Relaxed surfaces of AlTa4S8 (P63/mmc)

Miller indices refer to the conventional cell with roughly a = 6.6 Å, c = 12.2 Å. A slab's termination, or an adsorbate's site, needn't be the most stable one. Unless it was free, the lattice is the bulk crystal's, which may come from another functional.

A (0001) slab (4 Al, 32 S and 16 Ta atoms), relaxed in r2SCAN:
52
Lattice="6.6575 0 0 0 11.5311 0 0 0 27.0048" pbc="T T F"
Al 0 11.521 7.431
S 1.666 0.959 8.903
S 4.992 0.959 8.903
S 3.329 3.843 8.913
S 0 3.852 8.883
S 1.654 6.743 8.91
S 5.004 6.743 8.91
S 0 9.603 8.906
S 3.329 9.608 8.88
Ta 0 5.741 10.449
Ta 3.329 5.786 10.393
Ta 1.626 2.904 10.453
Ta 5.032 2.904 10.453
Ta 1.713 8.678 10.463
Ta 4.944 8.678 10.463
Ta 0 11.528 10.463
Ta 3.329 11.469 10.463
S 1.668 0.963 12.039
S 4.989 0.963 12.039
S 0 3.849 12.014
S 3.329 3.858 12.008
S 1.669 6.73 12.019
S 4.988 6.73 12.019
S 0 9.607 12.043
S 3.329 9.613 12.038
Al 0 0.005 13.504
Al 3.329 5.761 13.501
S 0 1.908 14.997
S 3.329 1.916 14.991
S 1.661 4.803 14.966
S 4.997 4.803 14.966
S 0 7.684 14.967
S 3.329 7.689 14.962
S 1.66 10.567 14.986
S 4.998 10.567 14.986
Ta 0 5.827 16.542
Ta 3.329 5.769 16.542
Ta 1.615 8.618 16.542
Ta 5.042 8.618 16.542
Ta 3.329 0.025 16.555
Ta 1.703 2.861 16.552
Ta 4.954 2.861 16.552
Ta 0 11.511 16.611
S 0 1.923 18.092
S 3.329 1.913 18.122
S 1.663 4.806 18.102
S 4.995 4.806 18.102
S 0 7.689 18.124
S 3.329 7.694 18.098
S 1.675 10.554 18.095
S 4.982 10.554 18.095
Al 3.329 5.775 19.574

A (0001) slab with H added as an adsorbate (4 Al, 1 H, 32 S and 16 Ta atoms), relaxed in r2SCAN with the first 35 atoms held:
53
Lattice="6.6575 0 0 0 11.5311 0 0 0 27.0048" pbc="T T F"
Al 0 11.521 6.181
S 0 3.852 7.633
S 3.329 9.608 7.63
S 1.666 0.959 7.653
S 4.992 0.959 7.653
S 3.329 3.843 7.663
S 1.654 6.743 7.66
S 5.004 6.743 7.66
S 0 9.603 7.656
Ta 3.329 5.786 9.143
Ta 1.626 2.904 9.203
Ta 5.032 2.904 9.203
Ta 0 5.741 9.199
Ta 1.713 8.678 9.213
Ta 4.944 8.678 9.213
Ta 0 11.528 9.213
Ta 3.329 11.469 9.213
S 1.668 0.963 10.789
S 4.989 0.963 10.789
S 0 3.849 10.764
S 3.329 3.858 10.758
S 1.669 6.73 10.769
S 4.988 6.73 10.769
S 0 9.607 10.793
S 3.329 9.613 10.788
Al 0 0.005 12.254
Al 3.329 5.761 12.251
S 0 1.908 13.747
S 3.329 1.916 13.741
S 1.661 4.803 13.716
S 4.997 4.803 13.716
S 0 7.684 13.717
S 3.329 7.689 13.712
S 1.66 10.567 13.736
S 4.998 10.567 13.736
Ta 3.329 0.019 15.305
Ta 1.708 2.85 15.292
Ta 4.95 2.85 15.292
Ta 0 5.842 15.279
Ta 3.329 5.77 15.271
Ta 1.605 8.622 15.287
Ta 5.053 8.622 15.287
Ta 0 11.507 15.36
S 0 1.923 16.837
S 1.678 10.548 16.843
S 4.98 10.548 16.843
S 3.329 1.913 16.875
S 1.633 4.794 16.869
S 5.025 4.794 16.869
S 0 7.691 16.883
S 3.329 7.728 16.871
Al 3.329 5.775 18.088
H 3.329 5.762 19.645

A (0001) slab (4 Al, 32 S and 16 Ta atoms), relaxed in HSE06+D4 with the first 35 atoms held:
52
Lattice="6.6575 0 0 0 11.5311 0 0 0 27.0048" pbc="T T F"
Al 0 11.521 6.181
S 0 3.852 7.633
S 3.329 9.608 7.63
S 1.666 0.959 7.653
S 4.992 0.959 7.653
S 3.329 3.843 7.663
S 1.654 6.743 7.66
S 5.004 6.743 7.66
S 0 9.603 7.656
Ta 3.329 5.786 9.143
Ta 1.626 2.904 9.203
Ta 5.032 2.904 9.203
Ta 0 5.741 9.199
Ta 1.713 8.678 9.213
Ta 4.944 8.678 9.213
Ta 0 11.528 9.213
Ta 3.329 11.469 9.213
S 1.668 0.963 10.789
S 4.989 0.963 10.789
S 0 3.849 10.764
S 3.329 3.858 10.758
S 1.669 6.73 10.769
S 4.988 6.73 10.769
S 0 9.607 10.793
S 3.329 9.613 10.788
Al 0 0.005 12.254
Al 3.329 5.761 12.251
S 0 1.908 13.747
S 3.329 1.916 13.741
S 1.661 4.803 13.716
S 4.997 4.803 13.716
S 0 7.684 13.717
S 3.329 7.689 13.712
S 1.66 10.567 13.736
S 4.998 10.567 13.736
Ta 3.329 0.028 15.286
Ta 1.705 2.866 15.281
Ta 4.953 2.866 15.281
Ta 0 5.822 15.272
Ta 3.329 5.771 15.272
Ta 1.605 8.62 15.273
Ta 5.053 8.62 15.273
Ta 0 11.512 15.339
S 0 1.921 16.804
S 3.329 1.918 16.838
S 1.666 4.808 16.814
S 4.992 4.808 16.814
S 0 7.683 16.843
S 3.329 7.693 16.803
S 1.678 10.55 16.807
S 4.98 10.55 16.807
Al 3.329 5.78 18.323

A (0001) slab with H added as an adsorbate (4 Al, 1 H, 32 S and 16 Ta atoms), relaxed in HSE06+D4 with the first 35 atoms held:
53
Lattice="6.6575 0 0 0 11.5311 0 0 0 27.0048" pbc="T T F"
Al 0 11.521 6.181
S 0 3.852 7.633
S 3.329 9.608 7.63
S 1.666 0.959 7.653
S 4.992 0.959 7.653
S 3.329 3.843 7.663
S 1.654 6.743 7.66
S 5.004 6.743 7.66
S 0 9.603 7.656
Ta 3.329 5.786 9.143
Ta 1.626 2.904 9.203
Ta 5.032 2.904 9.203
Ta 0 5.741 9.199
Ta 1.713 8.678 9.213
Ta 4.944 8.678 9.213
Ta 0 11.528 9.213
Ta 3.329 11.469 9.213
S 1.668 0.963 10.789
S 4.989 0.963 10.789
S 0 3.849 10.764
S 3.329 3.858 10.758
S 1.669 6.73 10.769
S 4.988 6.73 10.769
S 0 9.607 10.793
S 3.329 9.613 10.788
Al 0 0.005 12.254
Al 3.329 5.761 12.251
S 0 1.908 13.747
S 3.329 1.916 13.741
S 1.661 4.803 13.716
S 4.997 4.803 13.716
S 0 7.684 13.717
S 3.329 7.689 13.712
S 1.66 10.567 13.736
S 4.998 10.567 13.736
Ta 3.329 5.773 15.248
Ta 3.329 0.021 15.287
Ta 1.708 2.853 15.27
Ta 4.949 2.853 15.27
Ta 0 5.841 15.257
Ta 1.6 8.623 15.265
Ta 5.057 8.623 15.265
Ta 0 11.513 15.338
S 0 1.922 16.802
S 3.329 1.917 16.838
S 1.632 4.796 16.825
S 5.025 4.796 16.825
S 0 7.688 16.847
S 3.329 7.729 16.823
S 1.677 10.542 16.802
S 4.98 10.542 16.802
Al 3.329 5.776 18.045
H 3.329 5.753 19.604
